Relaxed point defects in Ga2ZnGeN4 (Pmn21)

Each is one defect in a periodic cell, named by the atoms that it adds and removes. Nearby atoms may have rearranged, and its site needn't be the most stable one. Unless it was free, the lattice is the bulk crystal's, which may come from another functional.

One N vacancy (Ga16Ge8N31Zn8, charge +3), relaxed in r2SCAN+rVV10:
63
Lattice="6.3802 5.4665 -5.1752 6.3802 -5.4665 -5.1752 -6.3802 5.4665 -5.1752" pbc="T T T"
N 6.379 4.589 -13.511
Ga 4.738 3.596 -12.931
Ga 7.983 3.629 -12.914
N 6.385 1.007 -11.072
N 4.698 3.643 -11.002
N 8.058 3.638 -10.991
N 1.67 3.674 -11.009
N 1.676 9.111 -10.996
N 3.217 0.844 -10.885
N 9.582 0.843 -10.913
N 3.194 6.314 -10.914
Ga 1.64 1.822 -10.78
Ga 7.987 1.811 -10.356
Ge 3.198 4.538 -10.367
Ga 1.593 7.287 -10.354
Ga 4.808 1.827 -10.344
Zn 6.388 4.514 -10.322
N 3.171 -0.998 -8.478
N 9.573 -0.988 -8.473
N 3.19 4.424 -8.494
N 4.891 1.84 -8.412
N 7.906 1.836 -8.419
N -1.459 1.855 -8.432
N -1.522 7.279 -8.425
N 1.51 7.288 -8.414
N 6.363 -0.828 -8.324
N -0.016 4.635 -8.333
N 6.375 4.61 -8.321
Ga 4.797 -1.823 -7.755
Ga 7.95 -1.774 -7.812
Ge 6.412 0.949 -7.758
Zn 9.529 0.904 -7.76
Ga 7.975 3.653 -7.758
Ge -0.011 6.44 -7.76
Zn 3.193 6.398 -7.761
Zn 3.458 0.753 -7.674
Ga 4.799 3.646 -7.743
Ga -1.597 3.676 -7.738
Ge -0.285 0.754 -7.625
Ga 1.6 3.999 -7.638
N 6.375 -4.476 -5.91
N -0.009 0.999 -5.856
N 6.383 1.007 -5.895
N 4.698 -1.82 -5.82
N 1.679 3.649 -5.797
N 4.702 3.644 -5.815
N -1.685 3.652 -5.812
N 3.181 0.845 -5.737
Ga 4.786 -3.641 -5.21
Ge 3.183 -0.953 -5.166
Zn 6.362 -0.885 -5.191
Ga -1.635 1.849 -5.154
Ga 1.613 1.819 -5.17
Ga 4.794 1.824 -5.185
Ge -3.205 4.52 -5.173
Ge 3.222 4.544 -5.159
Zn -0.029 4.591 -5.157
Zn 6.386 4.556 -5.199
N 3.194 -1.009 -3.302
N -1.524 1.828 -3.234
N 1.503 1.831 -3.219
Ge -0.025 0.917 -2.629
Zn 3.204 0.874 -2.635

One N vacancy (Ga16Ge8N31Zn8, charge -3), loosely relaxed in r2SCAN+rVV10:
63
Lattice="6.3802 5.4665 -5.1752 6.3802 -5.4665 -5.1752 -6.3802 5.4665 -5.1752" pbc="T T T"
N 6.296 4.459 -13.514
Zn 3.269 6.359 -12.95
Ga 4.754 3.572 -12.926
Ga 7.94 3.663 -12.948
N 6.372 1.025 -11.065
N 1.688 3.704 -11.071
N 4.682 3.624 -10.991
N 8.068 3.633 -10.995
N 1.675 9.109 -10.99
N 3.162 0.861 -10.929
N 9.58 0.867 -10.887
N 3.174 6.343 -10.932
Ge 3.183 4.557 -10.367
Zn 6.365 4.574 -10.372
Ga 4.744 1.806 -10.345
Ga 7.979 1.815 -10.341
Zn 0.032 4.552 -10.331
Ga 1.595 7.288 -10.345
Ga 1.534 1.874 -10.161
N 9.581 -1.015 -8.483
N 3.15 -0.92 -8.467
N 3.285 4.602 -8.507
N -1.424 1.792 -8.397
N 4.87 1.824 -8.412
N 7.907 1.81 -8.396
N -1.522 7.204 -8.405
N 1.514 7.283 -8.405
N 6.353 -0.824 -8.328
N 0.088 4.561 -8.3
N 6.407 4.612 -8.333
Ge 0.269 0.853 -7.853
Ga 4.753 -1.755 -7.756
Ga 7.959 -1.809 -7.8
Ge 6.37 0.944 -7.757
Zn 2.908 1.135 -7.755
Ga 1.8 3.423 -7.836
Ga -1.526 3.605 -7.763
Ga 7.984 3.644 -7.753
Ga 4.792 3.659 -7.787
Ge 0.023 6.349 -7.761
Zn 3.208 6.414 -7.741
N 6.353 -4.472 -5.955
N -0.061 0.982 -5.856
N 6.372 1.016 -5.886
N 4.704 -1.812 -5.815
N 4.687 3.635 -5.839
N -1.7 3.667 -5.819
N 1.66 3.698 -5.786
N 3.183 0.84 -5.692
Ga 4.825 -3.649 -5.153
Ge 3.192 -0.934 -5.161
Ga -1.61 1.829 -5.185
Ga 1.55 1.829 -5.242
Ga 4.762 1.812 -5.173
Ge 3.183 4.537 -5.175
Ge -3.21 4.569 -5.168
Zn -0.01 4.579 -5.188
Zn 6.365 4.596 -5.17
N 3.217 -1.048 -3.289
N 1.496 1.833 -3.272
N -1.53 1.902 -3.244
Zn 3.142 0.877 -2.594
Ge -0.024 0.955 -2.625

One N vacancy (Ga16Ge8N31Zn8, charge +1), loosely relaxed in r2SCAN+rVV10:
63
Lattice="6.3802 5.4665 -5.1752 6.3802 -5.4665 -5.1752 -6.3802 5.4665 -5.1752" pbc="T T T"
N 6.381 4.621 -13.502
Ga 4.805 3.631 -12.939
Ga 7.957 3.63 -12.939
N 6.381 0.988 -11.086
N 4.701 3.637 -11
N 8.061 3.638 -11
N 1.679 3.654 -10.979
N 1.684 9.108 -11
N 3.185 0.851 -10.907
N 9.578 0.851 -10.908
N 3.2 6.318 -10.917
Ga 1.598 1.815 -10.358
Ga 4.786 1.811 -10.364
Ga 7.977 1.811 -10.365
Ge 3.204 4.541 -10.357
Zn 6.381 4.567 -10.356
Ga 1.61 7.287 -10.351
N 3.175 -1.01 -8.48
N 9.587 -1.01 -8.479
N 3.188 4.476 -8.484
N -1.49 1.843 -8.413
N 1.491 1.843 -8.413
N 4.868 1.827 -8.417
N 7.894 1.827 -8.417
N -1.498 7.261 -8.413
N 1.501 7.262 -8.414
N 6.381 -0.839 -8.302
N 6.381 4.629 -8.326
Ga 4.784 -1.811 -7.768
Ga 7.979 -1.811 -7.767
Ge 0.001 0.928 -7.753
Zn 3.193 0.9 -7.77
Ge 6.381 0.949 -7.769
Zn 9.569 0.9 -7.77
Ga 4.796 3.649 -7.762
Ga 7.965 3.649 -7.763
Ge 0.002 6.307 -7.79
Zn 3.196 6.379 -7.765
Ga -1.641 3.634 -7.743
Ga 1.64 3.635 -7.745
N 6.381 -4.455 -5.896
N 0.001 1.007 -5.89
N 6.381 1.014 -5.886
N 4.704 -1.813 -5.804
N 4.698 3.641 -5.824
N -1.669 3.658 -5.823
N 1.672 3.658 -5.824
N 3.184 0.852 -5.741
Zn 6.381 -0.89 -5.304
Ga 4.785 -3.651 -5.183
Ge 3.178 -0.926 -5.182
Ga -1.592 1.818 -5.176
Ga 1.595 1.819 -5.176
Ga 4.773 1.821 -5.174
Ge -3.198 4.541 -5.176
Ge 3.2 4.541 -5.176
Zn 6.381 4.571 -5.183
Zn 0.002 4.581 -5.148
N 3.193 -0.991 -3.309
N -1.508 1.835 -3.236
N 1.51 1.835 -3.236
Ge 0.001 0.944 -2.59
Zn 3.186 0.913 -2.59

One N vacancy (Ga16Ge8N31Zn8, charge -1), loosely relaxed in r2SCAN+rVV10:
63
Lattice="6.3802 5.4665 -5.1752 6.3802 -5.4665 -5.1752 -6.3802 5.4665 -5.1752" pbc="T T T"
N 6.378 4.541 -13.612
Ga 4.805 3.645 -12.968
Ga 7.954 3.648 -12.974
Zn 3.221 6.38 -12.944
N 6.38 1.015 -11.077
N 1.696 3.665 -10.98
N 4.739 3.676 -11.003
N 8.025 3.681 -11.009
N 1.714 9.1 -11.019
N 3.225 0.828 -10.902
N 9.532 0.829 -10.917
N 3.291 6.333 -10.894
Ga 1.606 1.807 -10.357
Ga 7.968 1.833 -10.356
Zn 6.386 4.698 -10.37
Ga 1.647 7.283 -10.359
Ga 4.792 1.831 -10.35
Ge 3.214 4.548 -10.348
Zn -0.001 4.57 -10.344
N 3.191 -1.007 -8.486
N 9.571 -1.003 -8.481
N -1.538 1.83 -8.487
N 3.183 4.453 -8.48
N 1.495 1.811 -8.449
N 4.866 1.824 -8.406
N 7.886 1.826 -8.412
N -1.515 7.272 -8.417
N 1.517 7.274 -8.42
N 6.383 -0.835 -8.32
N 0 4.616 -8.318
N 6.38 4.633 -8.317
Ga 4.785 -1.798 -7.756
Zn 3.146 0.912 -7.769
Ge 6.378 0.944 -7.759
Ga -1.588 3.611 -7.786
Ga 1.58 3.604 -7.773
Ga 4.782 3.654 -7.771
Ga 7.978 3.654 -7.776
Zn -3.176 6.351 -7.752
Ge 0.001 6.395 -7.776
Zn 3.183 6.352 -7.766
Ga 7.98 -1.792 -7.739
Ge -0.045 0.868 -7.717
N 6.378 -4.466 -5.881
N 6.383 1.018 -5.885
N 4.685 -1.794 -5.824
N -1.638 3.592 -5.832
N 1.646 3.596 -5.82
N 4.671 3.636 -5.84
N 3.099 0.872 -5.719
Ga 4.764 -3.65 -5.207
Ge 3.171 -0.913 -5.179
Ga 4.741 1.818 -5.181
Ge -3.151 4.5 -5.18
Ge 3.156 4.506 -5.177
Zn 0.003 4.577 -5.186
Zn 6.382 4.55 -5.231
Ga -1.369 1.765 -5.118
Ga 1.406 1.776 -5.075
N 3.191 -1.004 -3.311
N -1.528 1.835 -3.148
N 1.544 1.843 -3.116
Ge 0.005 0.953 -2.559

One N vacancy (Ga16Ge8N31Zn8, charge +2, atomic moments summing to 0.6 μB), relaxed in r2SCAN+rVV10:
63
Lattice="6.3802 5.4665 -5.1752 6.3802 -5.4665 -5.1752 -6.3802 5.4665 -5.1752" pbc="T T T"
N 6.395 4.627 -13.504
Ga 7.97 3.636 -12.926
Ga 4.777 3.652 -12.935
N 6.382 1 -11.069
N 4.698 3.646 -11
N 8.055 3.638 -10.993
N 1.669 3.662 -10.991
N 1.674 9.111 -11
N 3.201 0.846 -10.877
N 9.571 0.841 -10.913
N 3.189 6.31 -10.912
Ga 1.613 1.818 -10.615
Ga 4.804 1.828 -10.35
Ga 7.981 1.812 -10.353
Ge 3.197 4.536 -10.36
Zn 6.383 4.553 -10.352
Ga 1.594 7.285 -10.355
N 3.174 -0.998 -8.477
N 9.57 -0.997 -8.478
N 3.177 4.422 -8.487
N -1.483 1.84 -8.42
N 4.877 1.832 -8.412
N 7.902 1.83 -8.412
N -1.506 7.296 -8.408
N 1.512 7.287 -8.414
N 6.37 -0.838 -8.322
N -0.018 4.621 -8.331
N 6.371 4.618 -8.328
Ga 4.792 -1.825 -7.761
Ga 7.958 -1.795 -7.789
Ge 6.401 0.94 -7.759
Zn 9.562 0.897 -7.763
Ga -1.61 3.664 -7.754
Ga 7.967 3.654 -7.764
Ge 0 6.421 -7.759
Zn 3.186 6.375 -7.763
Zn 3.362 0.8 -7.7
Ge -0.045 0.909 -7.73
Ga 4.797 3.648 -7.75
Ga 1.578 3.816 -7.696
N 6.364 -4.47 -5.9
N 0.003 1.009 -5.878
N 6.378 1.007 -5.894
N 4.691 -1.821 -5.824
N -1.688 3.649 -5.819
N 1.678 3.636 -5.808
N 4.7 3.643 -5.818
N 3.18 0.85 -5.734
Ga 4.769 -3.643 -5.19
Ge 3.179 -0.946 -5.17
Zn 6.356 -0.887 -5.189
Ga -1.616 1.83 -5.179
Ga 1.601 1.816 -5.154
Ga 4.79 1.824 -5.173
Ge -3.203 4.516 -5.172
Ge 3.206 4.536 -5.168
Zn -0.018 4.577 -5.17
Zn 6.38 4.558 -5.183
N 3.184 -0.994 -3.302
N -1.524 1.822 -3.241
N 1.507 1.829 -3.215
Ge -0.016 0.927 -2.615
Zn 3.202 0.898 -2.608

One N vacancy (Ga16Ge8N31Zn8, charge -2, atomic moments summing to 0.7 μB), loosely relaxed in r2SCAN+rVV10:
63
Lattice="6.3802 5.4665 -5.1752 6.3802 -5.4665 -5.1752 -6.3802 5.4665 -5.1752" pbc="T T T"
N 6.378 4.633 -13.524
Zn 3.213 6.381 -12.95
Ga 4.813 3.681 -12.938
Ga 7.948 3.681 -12.943
N 6.38 0.993 -11.059
N 1.687 3.652 -10.997
N 4.748 3.695 -10.982
N 8.041 3.669 -10.993
N 1.696 9.116 -10.995
N 3.238 0.828 -10.914
N 9.514 0.803 -10.927
N 3.144 6.305 -10.915
Ga 1.607 1.803 -10.386
Ga 4.799 1.847 -10.35
Ga 7.969 1.834 -10.353
Ge 3.194 4.539 -10.347
Zn 0.002 4.565 -10.349
Zn 6.417 4.859 -10.333
Ga 1.604 7.297 -10.342
N 3.19 -1.002 -8.485
N 9.569 -1.006 -8.481
N -1.564 1.844 -8.522
N 1.526 1.83 -8.489
N 3.183 4.459 -8.474
N 4.871 1.83 -8.409
N 7.883 1.832 -8.412
N -1.5 7.302 -8.396
N 1.501 7.302 -8.402
N 6.382 -0.831 -8.328
N 0 4.621 -8.313
N 6.376 4.611 -8.266
Ga 4.785 -1.808 -7.771
Ga 7.976 -1.805 -7.756
Zn 3.156 0.916 -7.77
Ge 6.378 0.946 -7.761
Ga -1.595 3.607 -7.779
Ga 1.585 3.6 -7.766
Ga 4.783 3.655 -7.755
Ga 7.974 3.658 -7.761
Zn -3.178 6.366 -7.765
Ge 0.001 6.4 -7.755
Zn 3.181 6.364 -7.775
Ge -0.035 0.999 -7.653
N 6.377 -4.464 -5.908
N 6.386 1.016 -5.89
N 4.703 -1.816 -5.837
N 1.648 3.527 -5.812
N -1.657 3.56 -5.826
N 4.684 3.642 -5.815
N 3.253 0.837 -5.74
Ga 4.757 -3.667 -5.235
Ge 3.197 -0.93 -5.181
Ga -1.473 1.643 -5.203
Ga 1.48 1.6 -5.16
Ga 4.787 1.826 -5.163
Ge -3.147 4.498 -5.178
Zn 0.002 4.525 -5.193
Ge 3.141 4.478 -5.176
Zn 6.378 4.589 -5.175
N 3.19 -0.997 -3.306
N -1.532 1.839 -3.187
N 1.539 1.844 -3.159
Ge 0.002 0.949 -2.598

One Zn vacancy (Ga16Ge8N32Zn7, charge -1, atomic moments summing to 0.7 μB), loosely relaxed in r2SCAN+rVV10:
63
Lattice="6.3802 5.4665 -5.1752 6.3802 -5.4665 -5.1752 -6.3802 5.4665 -5.1752" pbc="T T T"
N 6.384 4.622 -13.494
Ga 4.79 3.643 -12.947
Ga 7.977 3.644 -12.947
N 6.384 1.025 -11.075
N 1.8 3.565 -11.047
N 4.706 3.649 -10.999
N 8.06 3.65 -10.998
N 1.695 9.108 -10.986
N 3.197 0.84 -10.909
N 9.571 0.839 -10.908
N 3.194 6.318 -10.906
Ga 4.788 1.815 -10.356
Ga 7.979 1.815 -10.356
Ga 1.57 7.254 -10.354
Ga 1.592 1.811 -10.339
Ge 3.185 4.55 -10.334
Zn 6.383 4.573 -10.346
N 3.196 -1.003 -8.478
N 9.57 -1.004 -8.478
N 3.2 4.457 -8.471
N -1.509 1.819 -8.403
N 1.514 1.819 -8.402
N 4.871 1.821 -8.424
N 7.896 1.822 -8.424
N -1.506 7.291 -8.408
N 1.513 7.291 -8.408
N 6.383 -0.834 -8.34
N 0.004 4.611 -8.271
N 6.384 4.614 -8.316
Ga 4.81 -1.805 -7.764
Ga 7.956 -1.805 -7.764
Ge 0.002 0.937 -7.759
Zn 3.199 0.901 -7.765
Zn 9.567 0.901 -7.765
Ga -1.557 3.669 -7.79
Ga 1.564 3.669 -7.79
Ge 0.003 6.364 -7.789
Zn 3.191 6.365 -7.766
Ge 6.384 0.943 -7.73
Ga 4.791 3.632 -7.748
Ga 7.977 3.633 -7.748
N 6.384 -4.474 -5.89
N 4.587 -1.903 -5.872
N 0.004 1.003 -5.886
N 6.384 1.093 -5.927
N -1.679 3.637 -5.824
N 1.686 3.636 -5.824
N 4.692 3.641 -5.811
N 3.194 0.85 -5.731
Ga 4.794 -3.656 -5.164
Ge 3.202 -0.918 -5.159
Ga -1.599 1.824 -5.176
Ga 1.607 1.822 -5.176
Ga 4.818 1.786 -5.179
Ge -3.18 4.525 -5.175
Ge 3.187 4.524 -5.174
Zn 6.383 4.548 -5.182
Zn 0.003 4.58 -5.205
N 3.188 -1.009 -3.296
N -1.502 1.822 -3.235
N 1.508 1.823 -3.234
Ge 0.003 0.931 -2.586
Zn 3.195 0.899 -2.591

One Ga vacancy (Ga15Ge8N32Zn8, charge -3), relaxed in r2SCAN+rVV10:
63
Lattice="6.3802 5.4665 -5.1752 6.3802 -5.4665 -5.1752 -6.3802 5.4665 -5.1752" pbc="T T T"
N 6.379 4.618 -13.491
Ga 7.972 3.657 -12.954
Ga 4.789 3.656 -12.936
Zn 3.2 6.354 -12.929
N 6.397 1.03 -11.065
N 3.3 0.782 -10.964
N 4.697 3.64 -10.998
N 8.065 3.644 -11.006
N 1.651 3.776 -11.041
N 1.698 9.092 -10.996
N 9.552 0.859 -10.902
N 3.213 6.324 -10.899
Ga 4.726 1.8 -10.363
Zn 0.021 4.526 -10.351
Ge 3.142 4.502 -10.376
Zn 6.368 4.561 -10.354
Ga 1.612 7.271 -10.36
Zn 0.042 10.095 -10.357
Ga 7.982 1.824 -10.345
N 3.196 -1.024 -8.49
N 9.576 -1.007 -8.491
N 3.194 4.475 -8.487
N -1.515 1.822 -8.411
N 4.883 1.831 -8.411
N 7.891 1.821 -8.402
N -1.51 7.3 -8.419
N 1.504 7.289 -8.413
N 6.371 -0.841 -8.34
N 1.528 1.823 -8.274
N -0.013 4.633 -8.313
N 6.39 4.614 -8.337
Ga 4.792 -1.821 -7.77
Zn 3.163 0.911 -7.834
Ge 6.376 0.929 -7.758
Ge 0.04 0.961 -7.782
Ga -1.594 3.643 -7.757
Ga 1.591 3.612 -7.806
Ga 4.791 3.659 -7.768
Ga 7.968 3.653 -7.754
Ge -0.011 6.407 -7.755
Zn 3.201 6.365 -7.763
Ga 7.974 -1.836 -7.716
Zn -3.232 6.388 -7.716
N 6.282 -4.527 -5.92
N -0.015 0.972 -5.88
N 6.369 1.026 -5.891
N 4.689 -1.817 -5.828
N -1.66 3.603 -5.823
N 4.692 3.635 -5.826
N 1.679 3.668 -5.822
N 3.196 0.84 -5.734
Ga 4.832 -3.658 -5.189
Ge 3.192 -0.931 -5.176
Ga -1.586 1.802 -5.168
Ga 1.584 1.821 -5.213
Ga 4.772 1.821 -5.18
Ge 3.19 4.541 -5.181
Ge -3.17 4.565 -5.199
Zn -0.006 4.578 -5.194
N 3.185 -1.015 -3.311
N 1.492 1.828 -3.267
N -1.511 1.83 -3.242
Ge -0.001 0.939 -2.533

One Ga vacancy (Ga15Ge8N32Zn8, charge -2, atomic moments summing to 0.7 μB), loosely relaxed in r2SCAN+rVV10:
63
Lattice="6.3802 5.4665 -5.1752 6.3802 -5.4665 -5.1752 -6.3802 5.4665 -5.1752" pbc="T T T"
N 6.379 4.624 -13.489
Ga 4.793 3.657 -12.938
Ga 7.968 3.659 -12.947
Zn 3.2 6.359 -12.937
N 6.392 1.019 -11.062
N 3.318 0.777 -10.99
N 4.697 3.638 -10.997
N 8.063 3.643 -11.001
N 1.651 3.785 -11.047
N 1.686 9.094 -10.996
N 9.563 0.857 -10.904
N 3.198 6.315 -10.905
Ga 4.747 1.811 -10.351
Ge 3.167 4.507 -10.355
Zn 6.371 4.566 -10.356
Ga 1.604 7.274 -10.354
Ga 7.983 1.822 -10.345
Zn 0.007 4.53 -10.341
Zn 0.036 10.087 -10.348
N 3.192 -1.017 -8.486
N 9.576 -1.006 -8.485
N 3.194 4.472 -8.478
N -1.512 1.823 -8.409
N 4.881 1.829 -8.407
N 7.89 1.821 -8.402
N -1.51 7.298 -8.415
N 1.505 7.291 -8.409
N 6.374 -0.845 -8.332
N 1.53 1.827 -8.303
N -0.01 4.631 -8.311
N 6.386 4.615 -8.334
Ga 4.789 -1.819 -7.768
Zn 3.161 0.915 -7.827
Ge 6.378 0.929 -7.759
Ge 0.046 0.966 -7.784
Ga -1.593 3.644 -7.759
Ga 1.59 3.611 -7.797
Ga 4.791 3.657 -7.762
Ga 7.966 3.652 -7.758
Ge -0.008 6.406 -7.755
Zn 3.197 6.366 -7.763
Ga 7.975 -1.84 -7.745
N 6.285 -4.529 -5.927
N -0.02 0.982 -5.883
N 6.374 1.009 -5.889
N 4.691 -1.819 -5.827
N -1.678 3.618 -5.821
N 4.701 3.639 -5.819
N 1.681 3.668 -5.819
N 3.196 0.841 -5.734
Ga 4.824 -3.649 -5.179
Ge 3.19 -0.93 -5.176
Ga -1.594 1.801 -5.171
Ga 1.586 1.821 -5.222
Ga 4.774 1.818 -5.178
Ge -3.191 4.548 -5.185
Ge 3.192 4.539 -5.177
Zn -0.004 4.571 -5.188
N 3.185 -1.014 -3.309
N 1.498 1.824 -3.269
N -1.513 1.831 -3.242
Ge 0 0.939 -2.559
Zn 3.152 0.917 -2.573

One Ge vacancy (Ga16Ge7N32Zn8, charge -4), relaxed in r2SCAN+rVV10:
63
Lattice="6.3802 5.4665 -5.1752 6.3802 -5.4665 -5.1752 -6.3802 5.4665 -5.1752" pbc="T T T"
N 6.382 4.476 -13.556
Ga 4.849 3.694 -12.954
Ga 7.915 3.693 -12.955
Zn 3.281 6.369 -12.942
N 6.383 1.019 -11.064
N 4.674 3.617 -10.994
N 8.091 3.617 -10.994
N 1.674 3.669 -11.014
N 1.698 9.099 -11.017
N 3.187 0.829 -10.925
N 9.578 0.829 -10.925
N 3.181 6.313 -10.904
Zn 6.382 4.597 -10.422
Ga 1.576 1.817 -10.281
Ga 4.758 1.807 -10.346
Ga 8.008 1.807 -10.346
Ge 3.188 4.535 -10.341
Zn 0.002 4.569 -10.339
Ga 1.61 7.293 -10.335
Zn 0.003 10.08 -10.288
N 3.195 -1.018 -8.486
N 9.57 -1.018 -8.486
N -1.648 1.907 -8.46
N 1.653 1.907 -8.46
N 3.215 4.512 -8.474
N 4.88 1.81 -8.407
N 7.885 1.81 -8.407
N -1.531 7.26 -8.401
N 1.535 7.26 -8.401
N 6.382 -0.835 -8.324
N 0.002 4.638 -8.314
N 6.382 4.599 -8.306
Ga 4.782 -1.812 -7.764
Ga 7.982 -1.812 -7.764
Zn 3.103 0.903 -7.767
Ge 6.382 0.943 -7.76
Ga -1.582 3.595 -7.785
Ga 1.586 3.595 -7.785
Ga 4.781 3.644 -7.777
Ga 7.984 3.644 -7.777
Ge 0.002 6.411 -7.768
Zn 3.212 6.38 -7.761
N 6.383 -4.45 -5.932
N 6.382 1.021 -5.887
N 4.711 -1.798 -5.838
N 4.688 3.632 -5.842
N -1.675 3.657 -5.822
N 1.681 3.658 -5.822
N 3.204 0.847 -5.729
N 0.002 0.969 -5.733
Ge 3.197 -0.931 -5.165
Ga -1.54 1.792 -5.23
Ga 1.544 1.793 -5.229
Ga 4.774 1.826 -5.159
Ge -3.186 4.526 -5.178
Ge 3.192 4.526 -5.178
Zn 0.002 4.562 -5.191
Ga 4.809 -3.65 -5.105
N 3.17 -0.955 -3.299
N -1.521 1.851 -3.227
N 1.525 1.851 -3.227
Ge 0.002 0.945 -2.631
Zn 3.173 0.913 -2.586

One Ge vacancy (Ga16Ge7N32Zn8, charge -3, atomic moments summing to 0.7 μB), loosely relaxed in r2SCAN+rVV10:
63
Lattice="6.3802 5.4665 -5.1752 6.3802 -5.4665 -5.1752 -6.3802 5.4665 -5.1752" pbc="T T T"
N 6.381 4.475 -13.564
Ga 4.837 3.686 -12.946
Ga 7.926 3.687 -12.946
Zn 3.281 6.364 -12.938
N 6.383 1.015 -11.06
N 4.679 3.62 -10.992
N 8.086 3.621 -10.992
N 1.676 3.666 -11.009
N 1.695 9.101 -11.013
N 3.187 0.833 -10.918
N 9.579 0.833 -10.918
N 3.184 6.315 -10.905
Zn 6.382 4.604 -10.422
Ga 1.574 1.818 -10.32
Ga 4.763 1.809 -10.347
Ga 8.002 1.81 -10.348
Ge 3.191 4.537 -10.344
Zn 0.002 4.573 -10.344
Ga 1.61 7.293 -10.336
Zn 0.003 10.075 -10.305
N 3.192 -1.013 -8.48
N 9.572 -1.013 -8.48
N -1.631 1.912 -8.472
N 1.634 1.914 -8.471
N 3.203 4.491 -8.475
N 4.868 1.81 -8.404
N 7.896 1.809 -8.404
N -1.528 7.267 -8.4
N 1.532 7.268 -8.4
N 6.382 -0.838 -8.318
N 0.003 4.642 -8.316
N 6.382 4.598 -8.312
Ga 4.782 -1.814 -7.764
Ga 7.982 -1.815 -7.764
Zn 3.102 0.898 -7.763
Ge 6.382 0.94 -7.756
Ga -1.571 3.62 -7.767
Ga 1.577 3.62 -7.767
Ga 4.786 3.647 -7.772
Ga 7.979 3.647 -7.772
Ge 0.002 6.417 -7.762
Zn 3.206 6.373 -7.762
N 6.383 -4.457 -5.933
N 6.382 1.021 -5.886
N 4.709 -1.801 -5.833
N 0.003 0.973 -5.764
N 4.69 3.635 -5.837
N -1.676 3.655 -5.817
N 1.681 3.655 -5.817
N 3.201 0.849 -5.73
Ge 3.194 -0.93 -5.169
Ga -1.537 1.789 -5.223
Ga 1.542 1.79 -5.222
Ga 4.774 1.826 -5.161
Ge -3.188 4.525 -5.173
Ge 3.193 4.525 -5.173
Zn 0.002 4.562 -5.182
Ga 4.811 -3.649 -5.145
N 3.182 -0.978 -3.299
N -1.524 1.844 -3.224
N 1.528 1.844 -3.224
Ge 0.002 0.941 -2.637
Zn 3.178 0.905 -2.587

One interstitial N atom (Ga16Ge8N33Zn8, charge +1, atomic moments summing to 1.5 μB), loosely relaxed in r2SCAN+rVV10:
65
Lattice="6.3802 5.4665 -5.1752 6.3802 -5.4665 -5.1752 -6.3802 5.4665 -5.1752" pbc="T T T"
N 6.289 4.522 -13.522
Ga 4.713 3.573 -12.927
Ga 7.936 3.646 -12.948
N 6.35 1.01 -11.083
N 1.655 3.643 -11.031
N 4.662 3.63 -10.997
N 8.039 3.638 -11.015
N 1.65 9.107 -11.007
N 3.181 0.832 -10.946
N 9.541 0.844 -10.926
N 3.158 6.311 -10.931
Ga 1.553 1.78 -10.65
Ga 4.756 1.81 -10.356
Ga 7.95 1.813 -10.369
Ge 3.163 4.536 -10.368
Zn 6.356 4.541 -10.373
Ga 1.576 7.284 -10.356
N 1.155 1.557 -8.755
N 3.159 -1.016 -8.495
N 9.55 -1.007 -8.465
N 3.225 4.558 -8.5
N -1.607 1.815 -8.442
N 4.91 1.834 -8.428
N 7.877 1.83 -8.433
N 6.365 4.599 -8.362
N -1.553 7.253 -8.425
N 1.478 7.291 -8.419
N 6.346 -0.832 -8.319
N -0.007 4.619 -8.328
N 2.06 2.104 -7.999
Ga 4.775 -1.826 -7.775
Ga 7.932 -1.812 -7.817
Ge -0.259 0.78 -7.754
Ge 6.398 0.943 -7.764
Zn 9.494 0.893 -7.768
Ga -1.603 3.638 -7.767
Ga 7.952 3.644 -7.774
Ga 4.773 3.653 -7.782
Ge -0.038 6.416 -7.771
Zn 3.187 6.44 -7.774
Zn 3.453 0.756 -7.66
Ga 1.642 3.965 -7.636
N 6.302 -4.505 -5.988
N -0.033 0.999 -5.935
N 6.365 1.001 -5.896
N 4.682 -1.829 -5.834
N -1.705 3.646 -5.836
N 4.654 3.626 -5.844
N 3.186 0.817 -5.694
N 1.643 3.704 -5.746
Ga 4.749 -3.654 -5.216
Ge 3.167 -0.965 -5.166
Zn 6.361 -0.906 -5.19
Ga -1.64 1.826 -5.205
Ga 1.584 1.826 -5.235
Ga 4.772 1.815 -5.178
Ge -3.222 4.526 -5.194
Zn 6.341 4.546 -5.214
Zn -0.062 4.595 -5.156
Ge 3.19 4.549 -5.146
N 3.178 -1.037 -3.307
N -1.533 1.846 -3.284
N 1.475 1.815 -3.271
Ge -0.051 0.912 -2.672
Zn 3.158 0.859 -2.645
